Relaxed point defects in Cd2Cu3In3Si4S16 (P-4)

Each is one defect in a periodic cell, named by the atoms that it adds and removes. Nearby atoms may have rearranged, and its site needn't be the most stable one. Unless it was free, the lattice is the bulk crystal's, which may come from another functional.

In in place of one S atom (Cd8Cu12In13S63Si16, charge -1), loosely relaxed in r2SCAN:
112
Lattice="11.3466 0 0 0 11.3466 0 0 0 19.5615" pbc="T T T"
Cd 0.023 5.703 0.002
Cd 5.699 5.708 0.012
Cd 2.886 8.53 0.007
S 1.334 1.543 1.511
S 7.019 1.526 1.497
S 4.413 4.147 1.515
S 10.08 4.155 1.517
S 7.024 7.243 1.511
S 1.308 7.256 1.523
S 4.422 9.862 1.505
S 10.049 9.882 1.488
Si 5.73 2.842 2.564
Si 0.039 2.852 2.578
Si 0.012 8.595 2.555
Si 5.728 8.56 2.569
S 7.111 4.087 3.599
S 4.359 7.342 3.631
S 9.992 7.363 3.629
S 1.386 9.84 3.608
S 4.363 1.63 3.664
S 10.028 1.63 3.679
S 1.393 4.068 3.675
S 7.082 9.777 3.683
Cu 8.544 2.874 4.932
In 5.721 5.698 4.935
In 0.073 5.796 4.924
Cu 2.891 8.638 4.866
In 5.721 0.044 5.03
In 0.058 0.052 5.039
Cu 2.901 2.865 4.971
Cu 8.554 8.553 4.981
S 1.733 7.153 6.12
S 4.149 4.324 6.216
S 9.737 4.399 6.187
S 1.692 1.428 6.335
S 7.363 1.434 6.292
S 7.317 7.086 6.274
S 4.076 9.995 6.258
S 9.766 10.006 6.311
Si 2.752 5.596 7.274
Si 2.92 0.017 7.428
Si 8.548 0.04 7.395
Si 8.511 5.712 7.374
In 0.726 4.304 8.395
S 4.161 6.812 8.444
S 7.132 10.185 8.448
S 4.317 1.148 8.504
S 9.91 1.223 8.54
S 7.17 4.466 8.466
S 9.84 6.959 8.495
S 1.487 10.166 8.482
In 2.757 2.85 9.664
In 2.814 8.439 9.711
In 8.493 2.836 9.836
Cu 5.627 5.628 9.774
In 8.435 8.553 9.776
Cu 0.042 0.019 9.868
Cu 5.679 11.288 9.854
Cu 10.855 5.768 10.121
S 6.902 1.422 11.136
S 4.478 4.169 11.124
S 1.163 7.06 11.06
S 6.863 7.111 11.07
S 4.413 9.821 11.087
S 10.12 9.851 11.094
S 1.219 1.341 11.312
S 9.953 4.138 11.386
Si 5.668 2.822 12.188
Si 5.644 8.466 12.168
Si 11.321 8.453 12.16
Si 11.318 2.724 12.274
S 4.291 1.592 13.274
S 1.351 4.01 13.293
S 7.05 3.998 13.328
S 4.28 7.248 13.267
S 9.947 7.26 13.276
S 1.368 9.641 13.254
S 7.025 9.684 13.256
S 9.913 1.56 13.385
In 0.017 11.284 14.537
In 5.66 11.321 14.545
Cu 2.837 2.815 14.576
In 5.662 5.632 14.553
In 11.335 5.635 14.566
Cu 2.832 8.466 14.576
Cu 8.484 8.482 14.578
Cu 8.47 2.797 14.663
S 1.612 1.328 15.867
S 7.241 1.325 15.924
S 4.05 4.282 15.893
S 9.724 4.284 15.909
S 1.603 7.017 15.889
S 7.268 7.014 15.886
S 4.052 9.948 15.872
S 9.725 9.939 15.877
Si 2.835 5.659 16.972
Si 8.508 5.666 16.973
Si 2.838 11.324 16.956
Si 8.51 11.315 16.957
S 4.145 1.293 18.004
S 9.823 1.289 17.993
S 4.145 6.964 18.032
S 9.833 6.969 18.014
S 1.541 10.03 18.038
S 7.205 10.017 18.021
S 1.536 4.367 18.052
S 7.209 4.376 18.054
Cd 0.031 0.039 19.528
Cd 5.707 0.028 19.517
Cd 8.557 2.84 19.541
Cd 8.559 8.526 19.533
Cd 2.88 2.842 19.553

In in place of one S atom (Cd8Cu12In13S63Si16, charge -3), relaxed in r2SCAN:
112
Lattice="11.3466 0 0 0 11.3466 0 0 0 19.5615" pbc="T T T"
Cd 11.299 5.497 0.004
Cd 2.632 8.536 0.025
Cd 8.616 8.613 0.103
Cd 2.774 2.458 0.176
Cd 0.197 0.657 0.348
S 9.785 4.113 1.43
S 10.31 9.845 1.436
S 6.922 1.536 1.475
S 4.415 4.145 1.463
S 1.248 7.059 1.493
S 6.907 7.299 1.473
S 4.302 9.841 1.533
Si 10.992 2.488 2.229
In 2.239 0.885 2.462
Si 5.745 2.94 2.555
Si 11.231 8.318 2.603
Si 5.635 8.558 2.615
S 1.362 3.522 2.992
S 9.769 7.137 3.502
S 9.727 1.579 3.712
S 7.104 4.137 3.675
S 4.308 7.324 3.743
S 7.049 9.724 3.703
S 4.471 1.808 3.877
S 1.224 9.218 3.97
In 0.229 0.111 4.575
In 0.464 5.683 4.818
Cu 2.595 2.973 4.881
In 5.778 0.015 5.046
In 5.72 5.707 5.021
Cu 8.642 8.481 4.961
Cu 8.474 2.91 5.063
Cu 2.94 8.355 5.255
S 3.907 4.417 6.152
S 9.817 10.073 6.156
S 1.553 1.52 6.302
S 9.775 4.302 6.299
S 7.34 7.052 6.329
S 4.018 10.122 6.286
S 7.302 1.407 6.392
S 1.75 7.366 6.944
Si 8.566 5.609 7.345
Si 8.605 11.332 7.32
Si 2.818 0.188 7.356
Si 2.944 5.746 7.516
S 7.2 10.148 8.448
S 9.927 1.225 8.47
S 4.266 1.32 8.458
S 7.15 4.437 8.489
S 1.548 4.464 8.542
S 9.887 6.853 8.496
S 1.481 10.385 8.526
S 4.468 6.742 8.611
In 2.761 8.415 9.371
In 8.516 2.806 9.733
In 8.512 8.481 9.734
Cu 5.667 11.326 9.744
In 2.866 2.839 9.828
Cu 0.011 5.647 9.795
Cu 11.3 0.068 9.867
Cu 5.83 5.564 9.954
S 4.414 9.783 10.917
S 1.242 7.173 11.02
S 6.894 1.438 11.09
S 10.12 4.19 11.092
S 10.109 9.881 11.091
S 1.24 1.475 11.164
S 4.476 4.185 11.191
S 6.966 7.134 11.184
Si 0.031 8.516 12.123
Si 5.618 8.514 12.103
Si 5.692 2.785 12.217
Si 11.342 2.849 12.199
S 4.255 7.293 13.224
S 9.991 7.316 13.232
S 6.963 9.751 13.226
S 4.293 1.585 13.291
S 9.976 1.613 13.278
S 7.046 4.02 13.308
S 1.355 4.082 13.286
S 1.382 9.72 13.255
In 5.642 5.696 14.533
Cu 8.479 8.55 14.489
Cu 2.829 2.841 14.567
Cu 8.514 2.808 14.592
In 11.311 5.695 14.581
Cu 2.79 8.464 14.577
In 5.614 11.297 14.631
In 11.338 11.313 14.578
S 1.615 1.35 15.838
S 7.282 7.074 15.809
S 7.295 1.311 15.856
S 4.025 4.346 15.854
S 9.694 4.323 15.881
S 1.564 7.03 15.929
S 3.984 9.92 15.904
S 9.709 9.94 15.859
Si 2.836 0.018 16.993
Si 2.792 5.646 17.025
Si 8.456 5.703 16.954
Si 8.514 11.316 16.986
S 4.248 1.359 17.816
S 7.068 4.413 17.909
S 9.811 1.276 17.996
S 1.609 4.266 18.107
S 9.752 6.93 18.083
S 4.046 7.017 18.06
S 7.212 10.04 18.081
S 1.468 10.289 18.192
Cd 8.383 2.828 19.379
Cd 5.561 0.034 19.508
Cd 5.64 5.732 19.539

In in place of one S atom (Cd8Cu12In13S63Si16, charge +2, atomic moments summing to 0.6 μB), relaxed in r2SCAN:
112
Lattice="11.3466 0 0 0 11.3466 0 0 0 19.5615" pbc="T T T"
Cd 2.846 8.511 -0.002
Cd 8.534 8.513 0.003
S 1.363 1.499 1.534
S 6.987 1.472 1.495
S 4.405 4.132 1.528
S 10.093 4.122 1.475
S 1.328 7.17 1.534
S 6.974 7.187 1.513
S 4.361 9.818 1.58
S 10.082 9.803 1.555
Si 0.035 2.818 2.527
Si 5.782 2.869 2.51
Si 0.03 8.473 2.582
Si 5.684 8.487 2.572
S 7.241 4.084 3.489
S 10.013 1.614 3.646
S 1.39 4.076 3.635
S 4.355 7.264 3.729
S 9.996 7.26 3.686
S 1.395 9.669 3.728
S 7.092 9.697 3.652
S 4.486 1.732 3.838
Cu 2.606 2.497 4.694
Cu 8.536 2.851 4.911
In 5.87 5.633 4.851
In 11.312 11.292 4.928
In 11.315 5.629 4.994
Cu 2.872 8.459 5.018
Cu 8.553 8.503 4.991
In 5.763 11.248 4.997
S 7.325 1.396 6.244
S 1.537 1.405 6.299
S 9.704 4.272 6.319
S 1.694 6.907 6.271
S 7.306 7.069 6.292
S 4.044 10.013 6.315
S 9.73 9.976 6.321
In 4.476 3.66 6.576
Si 8.524 0.033 7.389
Si 2.829 0.062 7.351
Si 8.491 5.676 7.373
Si 2.709 5.579 7.582
S 4.191 1.442 8.384
S 7.116 10.177 8.439
S 9.877 1.275 8.46
S 7.079 4.453 8.457
S 4.146 6.846 8.5
S 9.838 6.899 8.478
S 1.5 10.236 8.508
S 1.307 4.419 8.655
Cu 5.638 0.091 9.697
Cu 11.298 0.047 9.777
In 8.471 2.826 9.814
Cu 5.646 5.693 9.787
In 2.817 8.541 9.814
In 8.476 8.555 9.788
Cu 11.205 5.714 9.878
In 2.751 2.871 10.017
S 4.461 9.944 11.025
S 6.843 1.47 11.087
S 4.458 4.246 11.138
S 10.066 4.196 11.14
S 1.183 7.168 11.09
S 6.862 7.172 11.071
S 10.109 9.915 11.07
S 1.16 1.416 11.176
Si 11.29 2.822 12.247
Si 5.667 2.851 12.224
Si 11.311 8.544 12.189
Si 5.661 8.566 12.163
S 9.934 7.316 13.25
S 4.27 7.354 13.227
S 7.045 9.772 13.235
S 4.28 1.629 13.271
S 9.915 1.6 13.297
S 1.338 4.06 13.261
S 7.047 4.077 13.269
S 1.351 9.754 13.252
In 5.652 5.724 14.542
In 5.666 0.011 14.59
In 11.331 0.003 14.606
Cu 8.476 2.846 14.599
Cu 2.813 2.853 14.572
In 11.321 5.708 14.573
Cu 2.806 8.541 14.566
Cu 8.476 8.541 14.565
S 4.052 4.332 15.843
S 1.612 1.376 15.887
S 7.278 1.367 15.908
S 9.722 4.316 15.873
S 1.607 7.058 15.871
S 7.276 7.059 15.871
S 4.051 9.979 15.874
S 9.719 9.966 15.885
Si 2.834 -0.001 16.968
Si 2.838 5.689 16.951
Si 8.498 5.683 16.959
Si 8.503 11.331 16.981
S 4.159 1.296 18.014
S 9.834 1.279 18.024
S 1.544 4.372 18.01
S 7.197 4.37 18.017
S 4.145 6.996 18.01
S 9.812 6.986 18.013
S 1.535 10.035 18.028
S 7.202 10.017 18.035
Cd 2.857 2.838 19.522
Cd 8.518 2.824 19.513
Cd 0.018 5.693 19.506
Cd 5.665 5.684 19.514
Cd 5.644 11.298 19.53
Cd 0.018 11.332 19.554

In in place of one S atom (Cd8Cu12In13S63Si16, charge -2, atomic moments summing to 0.5 μB), relaxed in r2SCAN:
112
Lattice="11.3466 0 0 0 11.3466 0 0 0 19.5615" pbc="T T T"
Cd 2.67 8.524 0.004
Cd 2.72 2.647 0.149
Cd 11.301 5.566 0.092
Cd 8.594 8.593 0.059
Cd 0.188 0.569 0.301
S 4.436 9.771 1.449
S 10.227 9.857 1.449
S 7.021 1.498 1.483
S 4.516 4.113 1.456
S 9.87 4.054 1.487
S 7.017 7.216 1.529
S 1.282 7.142 1.576
In 2.481 0.608 2.228
Si 11.115 2.392 2.151
Si 5.822 2.885 2.553
Si 11.258 8.429 2.626
Si 5.712 8.501 2.604
S 1.564 3.336 2.782
S 9.883 1.562 3.747
S 7.148 4.091 3.703
S 9.942 7.231 3.691
S 4.329 7.331 3.726
S 7.086 9.723 3.684
S 4.521 1.737 3.843
S 1.297 9.58 3.845
Cu 2.608 2.891 4.786
In 0.455 5.413 4.823
In 5.695 5.651 5
Cu 8.547 8.465 4.989
In 11.271 11.32 5.01
Cu 8.542 2.888 5.077
Cu 2.868 8.437 5.134
In 5.789 11.309 5.057
S 3.874 4.37 6.124
S 1.583 1.439 6.225
S 7.285 7.028 6.324
S 4.049 10.06 6.313
S 7.33 1.376 6.364
S 9.737 4.277 6.405
S 9.71 9.927 6.372
S 1.653 7.301 6.699
Si 2.837 0.131 7.353
Si 8.504 5.611 7.385
Si 2.861 5.761 7.413
Si 8.521 11.329 7.439
S 4.229 1.329 8.442
S 9.882 1.219 8.518
S 7.078 4.443 8.508
S 1.497 4.489 8.494
S 4.36 6.803 8.521
S 9.832 6.865 8.517
S 7.121 10.145 8.528
S 1.463 10.318 8.484
In 2.784 8.459 9.486
Cu 5.617 0.042 9.781
In 2.832 2.884 9.797
In 8.481 2.851 9.764
Cu 11.34 5.67 9.781
In 8.48 8.48 9.794
Cu 11.325 0.052 9.85
Cu 5.717 5.625 9.888
S 1.224 7.182 11.019
S 4.387 9.838 10.974
S 1.233 1.493 11.135
S 6.867 1.471 11.109
S 10.112 4.212 11.09
S 10.105 9.895 11.09
S 4.435 4.217 11.172
S 6.888 7.135 11.171
Si 0.019 8.535 12.134
Si 5.592 8.53 12.133
Si 5.655 2.824 12.216
Si 11.333 2.861 12.189
S 9.981 7.324 13.227
S 1.377 9.744 13.25
S 6.953 9.764 13.229
S 4.266 1.616 13.295
S 9.969 1.63 13.27
S 7.024 4.046 13.301
S 1.347 4.1 13.268
S 4.241 7.307 13.253
Cu 8.47 8.558 14.484
In 0 0.002 14.577
Cu 8.502 2.83 14.581
Cu 2.805 2.871 14.572
In 5.642 5.712 14.556
In 11.32 5.715 14.577
Cu 2.784 8.499 14.585
In 5.607 11.33 14.622
S 7.295 7.081 15.825
S 9.715 9.957 15.834
S 7.29 1.33 15.856
S 1.607 1.386 15.866
S 9.707 4.332 15.865
S 4.011 4.362 15.867
S 1.566 7.066 15.928
S 3.981 9.959 15.914
Si 2.832 0.048 17.008
Si 2.796 5.687 17.021
Si 8.479 5.703 16.951
Si 8.522 11.325 16.964
S 4.214 1.39 17.884
S 7.098 4.408 17.912
S 9.823 1.277 17.981
S 7.216 10.032 18.038
S 1.558 4.357 18.104
S 9.781 6.93 18.086
S 4.085 7.028 18.059
S 1.474 10.272 18.191
Cd 8.436 2.852 19.382
Cd 5.644 0.07 19.47
Cd 5.695 5.749 19.532

In in place of one Cu atom (Cd8Cu11In13S64Si16, charge +2), relaxed in r2SCAN:
112
Lattice="11.3466 0 0 0 11.3466 0 0 0 19.5615" pbc="T T T"
Cd 8.507 2.834 0.004
Cd 2.839 8.512 0.004
S 1.301 1.528 1.531
S 6.966 1.528 1.54
S 4.362 4.155 1.53
S 10.042 4.151 1.535
S 1.304 7.195 1.534
S 6.985 7.192 1.53
S 4.381 9.818 1.539
S 10.046 9.819 1.53
Si -0.001 2.84 2.575
Si 5.663 2.846 2.576
Si -0.001 8.506 2.573
Si 5.685 8.501 2.575
S 4.281 1.63 3.675
S 9.961 1.625 3.672
S 1.376 4.049 3.678
S 7.042 4.058 3.674
S 4.306 7.289 3.674
S 9.97 7.298 3.678
S 1.383 9.72 3.673
S 7.066 9.718 3.675
In 0 0.001 4.907
In 5.674 0.001 4.896
In 0 5.673 4.939
Cu 2.827 2.842 4.988
Cu 8.505 2.85 4.972
In 5.675 5.673 4.957
Cu 2.843 8.496 4.971
Cu 8.522 8.509 4.989
S 1.594 1.367 6.313
S 7.271 1.38 6.268
S 4.056 4.3 6.298
S 9.738 4.297 6.283
S 1.61 7.049 6.282
S 7.292 7.047 6.297
S 4.076 9.969 6.266
S 9.753 9.981 6.314
Si 2.888 0.022 7.305
Si 2.831 5.681 7.347
Si 8.518 5.667 7.348
Si 8.46 11.327 7.305
S 9.788 1.353 8.392
S 7.119 4.471 8.45
S 4.231 6.878 8.449
S 1.561 9.994 8.393
S 4.231 1.192 8.464
S 1.451 4.467 8.454
S 9.899 6.882 8.453
S 7.12 10.156 8.466
In 2.952 2.936 9.669
In 8.4 8.413 9.671
In 0.002 0.002 9.774
Cu 5.675 0.002 9.793
Cu 0.001 5.675 9.767
Cu 5.675 5.675 9.779
In 8.413 2.949 9.886
In 2.939 8.399 9.887
S 6.883 1.453 11.11
S 4.471 4.228 11.112
S 10.155 4.227 11.097
S 1.195 7.122 11.097
S 6.878 7.121 11.113
S 4.467 9.897 11.111
S 1.351 1.56 11.165
S 10 9.79 11.165
Si 5.667 2.831 12.214
Si 5.683 8.518 12.215
Si 11.327 2.886 12.254
Si 0.023 8.464 12.254
S 9.978 1.594 13.245
S 1.372 9.755 13.246
S 4.295 1.61 13.276
S 1.385 4.074 13.288
S 7.051 4.055 13.264
S 4.298 7.294 13.264
S 9.965 7.275 13.288
S 7.056 9.74 13.276
In 0.002 0.002 14.646
In 5.674 0.001 14.615
Cu 2.85 2.843 14.585
Cu 8.511 2.826 14.568
In 0.001 5.674 14.648
In 5.675 5.675 14.598
Cu 2.838 8.522 14.569
Cu 8.501 8.507 14.584
S 1.624 1.383 15.889
S 7.299 1.374 15.881
S 4.061 4.308 15.885
S 9.723 4.286 15.882
S 7.29 7.041 15.884
S 1.626 7.062 15.882
S 4.051 9.974 15.881
S 9.727 9.967 15.888
Si 2.841 0.001 16.985
Si 8.509 0 16.985
Si 2.845 5.684 16.981
Si 8.504 5.664 16.981
S 4.153 1.306 18.024
S 9.821 1.303 18.027
S 1.528 4.379 18.017
S 7.194 4.36 18.024
S 4.155 6.987 18.024
S 9.821 6.968 18.017
S 1.528 10.045 18.026
S 7.196 10.041 18.022
Cd 0.001 0 19.558
Cd 5.674 -0.001 19.559
Cd 2.835 2.84 19.553
Cd 0 5.672 19.557
Cd 5.674 5.673 19.555
Cd 8.513 8.506 19.552

In in place of one Cu atom (Cd8Cu11In13S64Si16, charge +1, atomic moments summing to 0.7 μB), relaxed in r2SCAN:
112
Lattice="11.3466 0 0 0 11.3466 0 0 0 19.5615" pbc="T T T"
Cd 0.002 0.001 -0.001
Cd 8.511 2.832 0.007
Cd 2.837 8.514 0.007
S 1.3 1.527 1.523
S 6.96 1.533 1.529
S 4.349 4.169 1.517
S 10.042 4.153 1.532
S 1.304 7.195 1.531
S 6.998 7.179 1.517
S 4.386 9.815 1.528
S 10.049 9.821 1.522
Si 11.344 2.836 2.572
Si 5.65 2.855 2.557
Si 0.003 8.511 2.572
Si 5.697 8.494 2.556
S 4.268 1.633 3.631
S 7.078 9.715 3.632
S 9.972 1.627 3.681
S 1.368 4.041 3.68
S 7.028 4.063 3.656
S 4.321 7.285 3.658
S 9.98 7.306 3.681
S 1.375 9.72 3.682
In 5.673 0.001 4.844
In 0.001 0.001 4.95
Cu 2.829 2.826 4.984
Cu 8.489 2.853 4.961
In 0.001 5.673 4.951
In 5.675 5.673 4.967
Cu 2.858 8.495 4.962
Cu 8.519 8.523 4.985
S 7.212 1.39 6.22
S 4.135 9.958 6.221
S 1.633 1.337 6.315
S 4.062 4.284 6.287
S 9.722 4.307 6.266
S 1.626 7.04 6.267
S 7.286 7.064 6.288
S 9.715 10.011 6.315
Si 8.43 0.043 7.302
Si 2.836 5.667 7.344
Si 8.512 5.68 7.343
Si 2.917 11.306 7.303
S 9.738 1.435 8.292
S 1.609 9.914 8.296
S 1.461 4.457 8.45
S 9.887 6.889 8.448
S 4.218 1.181 8.469
S 7.124 4.49 8.455
S 4.225 6.859 8.453
S 7.131 10.167 8.469
In 2.94 2.923 9.708
In 8.41 8.426 9.707
In 0.003 0.006 9.802
Cu 5.675 0.001 9.795
In 8.439 2.927 9.845
Cu 0.002 5.675 9.752
Cu 5.674 5.675 9.779
In 2.911 8.421 9.846
S 6.896 1.457 11.107
S 4.495 4.23 11.112
S 10.172 4.216 11.086
S 1.179 7.13 11.087
S 6.855 7.119 11.11
S 4.454 9.891 11.107
S 1.46 1.625 11.271
S 9.896 9.725 11.265
Si 5.691 2.838 12.211
Si 5.661 8.511 12.21
Si 0.053 2.923 12.253
Si 11.298 8.425 12.251
S 10.022 1.635 13.239
S 1.327 9.713 13.24
S 4.318 1.633 13.295
S 1.394 4.144 13.341
S 7.071 4.058 13.277
S 9.955 7.207 13.339
S 4.279 7.291 13.276
S 7.033 9.717 13.294
In 0.001 0.001 14.61
In 5.675 0.001 14.608
Cu 8.533 2.823 14.569
Cu 2.856 2.862 14.593
In 5.675 5.674 14.587
Cu 2.817 8.525 14.568
Cu 8.493 8.487 14.593
In 0.001 5.675 14.717
S 1.625 1.379 15.876
S 7.309 1.367 15.876
S 4.068 4.321 15.904
S 9.72 4.265 15.931
S 7.282 7.027 15.904
S 1.63 7.082 15.931
S 4.04 9.981 15.876
S 9.724 9.968 15.877
Si 2.834 0.004 16.981
Si 8.492 5.647 16.998
Si 2.856 5.699 16.999
Si 8.514 11.342 16.98
S 4.15 1.305 18.024
S 9.819 1.296 18.036
S 7.18 4.346 18.041
S 1.536 4.387 18.028
S 4.168 6.999 18.042
S 9.811 6.96 18.028
S 1.529 10.05 18.036
S 7.198 10.041 18.024
Cd 5.674 0.001 19.555
Cd 2.834 2.837 19.552
Cd -0.001 5.673 19.56
Cd 5.674 5.673 19.558
Cd 8.514 8.51 19.552

In in place of one Cd atom (Cd7Cu12In13S64Si16, charge +1), relaxed in r2SCAN:
112
Lattice="11.3466 0 0 0 11.3466 0 0 0 19.5615" pbc="T T T"
Cd 5.673 0 -0.001
Cd 8.462 2.879 0.034
Cd 5.673 5.674 -0.001
Cd 2.885 8.468 0.035
S 1.277 1.531 1.473
S 6.965 1.522 1.538
S 4.369 4.149 1.543
S 10.039 4.151 1.538
S 1.307 7.196 1.538
S 6.977 7.198 1.544
S 4.381 9.824 1.538
S 10.07 9.817 1.474
Si 5.665 2.831 2.607
Si 11.305 2.832 2.611
Si 0.042 8.515 2.611
Si 5.681 8.516 2.609
S 4.294 1.6 3.68
S 9.963 1.58 3.678
S 1.365 4.025 3.666
S 7.036 4.053 3.686
S 4.309 7.293 3.686
S 9.982 7.322 3.666
S 7.052 9.747 3.681
S 1.384 9.766 3.678
In 0 0 5.045
In 5.673 0 5.015
Cu 2.839 2.827 4.985
Cu 8.507 2.828 4.982
In 0 5.673 4.986
In 5.673 5.673 5.01
Cu 2.839 8.519 4.983
Cu 8.507 8.52 4.985
S 1.625 1.38 6.314
S 7.296 1.376 6.305
S 4.047 4.295 6.295
S 9.724 4.302 6.281
S 1.622 7.044 6.281
S 7.301 7.05 6.295
S 4.05 9.97 6.305
S 9.722 9.966 6.313
Si 2.84 -0.001 7.4
Si 8.506 0.001 7.4
Si 2.835 5.672 7.386
Si 8.513 5.674 7.387
S 4.219 1.22 8.473
S 9.886 1.22 8.475
S 1.457 4.456 8.468
S 7.134 4.457 8.467
S 4.213 6.889 8.467
S 9.891 6.89 8.467
S 1.461 10.126 8.476
S 7.128 10.126 8.474
Cu 0 0 9.78
Cu 5.674 0 9.781
In 2.839 2.841 9.774
In 8.505 2.838 9.781
Cu 0 5.673 9.778
Cu 5.674 5.673 9.779
In 2.842 8.507 9.781
In 8.509 8.504 9.774
S 1.221 1.464 11.087
S 6.891 1.459 11.095
S 4.457 4.21 11.095
S 10.126 4.215 11.089
S 1.221 7.131 11.088
S 6.891 7.136 11.095
S 4.456 9.887 11.095
S 10.126 9.882 11.086
Si 0.001 2.84 12.162
Si 5.675 2.834 12.177
Si -0.001 8.506 12.162
Si 5.673 8.512 12.176
S 9.964 1.625 13.25
S 1.383 9.721 13.249
S 4.299 1.623 13.281
S 1.379 4.05 13.257
S 7.054 4.046 13.267
S 4.293 7.301 13.267
S 9.968 7.297 13.257
S 7.048 9.723 13.281
In 0 0 14.512
In 0 5.674 14.541
In 5.674 5.673 14.546
In 5.674 0 14.567
Cu 2.828 2.839 14.576
Cu 8.521 2.841 14.574
Cu 2.827 8.507 14.573
Cu 8.519 8.508 14.576
S 1.579 1.382 15.884
S 7.32 1.362 15.895
S 4.055 4.313 15.876
S 9.747 4.299 15.882
S 1.6 7.049 15.881
S 7.291 7.035 15.875
S 4.028 9.984 15.895
S 9.768 9.965 15.884
Si 2.833 0.042 16.949
Si 8.514 11.305 16.949
Si 2.831 5.682 16.954
Si 8.516 5.667 16.955
S 4.152 1.309 18.021
S 1.522 4.38 18.022
S 7.197 4.369 18.018
S 4.15 6.979 18.018
S 9.824 6.969 18.024
S 7.195 10.038 18.022
S 9.815 1.278 18.087
S 1.532 10.069 18.087
Cd 2.878 2.884 19.524
Cd 8.468 8.464 19.527
In 0 0 19.559
Cd -0.001 5.674 19.559

In in place of one Cd atom (Cd7Cu12In13S64Si16, charge -1), relaxed in r2SCAN:
112
Lattice="11.3466 0 0 0 11.3466 0 0 0 19.5615" pbc="T T T"
Cd 2.832 8.515 0.036
Cd 8.504 8.509 -0.002
Cd 0.067 0.043 0.067
Cd 5.599 5.617 0.075
S 6.926 1.604 1.495
S 10.131 4.056 1.474
S 1.286 7.135 1.506
S 6.944 7.24 1.519
S 10.071 9.771 1.519
S 4.378 9.874 1.524
S 1.273 1.302 1.861
S 4.436 4.342 1.883
Si 11.331 8.434 2.582
Si 5.685 8.572 2.587
Si 11.313 2.728 2.658
Si 5.74 2.925 2.682
S 4.372 1.653 3.737
S 1.314 4.009 3.726
S 9.954 7.234 3.688
S 4.335 7.373 3.72
S 1.341 9.63 3.714
S 7.065 9.772 3.691
S 9.871 1.614 3.774
S 7.179 4.047 3.794
In 5.687 5.67 4.933
In 11.341 11.334 4.93
In 5.689 0.011 5.032
Cu 2.839 2.832 4.992
In 11.338 5.649 5.023
Cu 2.838 8.505 5.035
Cu 8.512 8.505 4.982
Cu 8.529 2.825 5.148
S 1.613 1.351 6.28
S 4.062 4.313 6.282
S 1.61 7.046 6.323
S 7.293 7.047 6.3
S 4.062 9.966 6.326
S 9.731 9.964 6.299
S 7.268 1.375 6.4
S 9.766 4.291 6.404
Si 2.847 5.672 7.38
Si 8.505 5.685 7.4
Si 2.826 11.342 7.382
Si 8.523 11.328 7.4
S 4.199 1.219 8.469
S 9.894 1.202 8.486
S 1.473 4.454 8.469
S 7.131 4.464 8.484
S 4.21 6.893 8.477
S 9.888 6.899 8.48
S 1.463 10.123 8.481
S 7.138 10.118 8.482
Cu 5.675 0.009 9.771
In 2.832 2.834 9.779
In 8.514 2.835 9.768
Cu 0.001 5.665 9.775
Cu 5.665 5.674 9.781
In 2.836 8.507 9.792
In 8.515 8.507 9.779
Cu 0.009 11.34 9.787
S 1.216 1.473 11.095
S 6.893 1.464 11.08
S 4.449 4.201 11.089
S 10.125 4.213 11.084
S 1.211 7.124 11.084
S 6.905 7.132 11.079
S 4.467 9.892 11.075
S 10.119 9.88 11.086
Si 5.671 2.829 12.173
Si 11.343 2.849 12.182
Si 5.693 8.52 12.152
Si 11.334 8.497 12.165
S 9.967 1.613 13.241
S 7.047 4.063 13.229
S 4.3 7.272 13.16
S 1.38 9.767 13.156
S 4.317 1.615 13.28
S 1.351 4.06 13.29
S 9.981 7.285 13.276
S 7.058 9.725 13.258
Cu 2.868 8.551 14.404
Cu 8.488 2.824 14.519
In 5.659 5.688 14.526
In 0.016 11.335 14.533
Cu 2.838 2.837 14.564
Cu 8.511 8.503 14.575
In 5.685 11.338 14.611
In 0.007 5.678 14.665
S 1.644 7.2 15.75
S 1.656 1.309 15.834
S 9.611 4.329 15.833
S 4.018 4.374 15.823
S 4.069 9.881 15.797
S 7.356 1.347 15.859
S 7.229 7.07 15.876
S 9.77 9.961 15.871
Si 2.73 5.738 16.861
Si 2.926 11.305 16.908
Si 8.432 5.688 16.973
Si 8.567 11.337 16.976
S 1.255 4.446 17.581
S 4.305 1.273 17.769
S 9.87 1.29 18.046
S 7.136 4.382 18.048
S 9.767 6.947 18.039
S 7.236 10.073 18.042
S 4.044 6.895 18.086
S 1.597 10.097 18.067
Cd 5.63 0.067 19.508
Cd 8.51 2.842 19.526
Cd 0.062 5.594 19.462
In 2.76 2.933 19.553
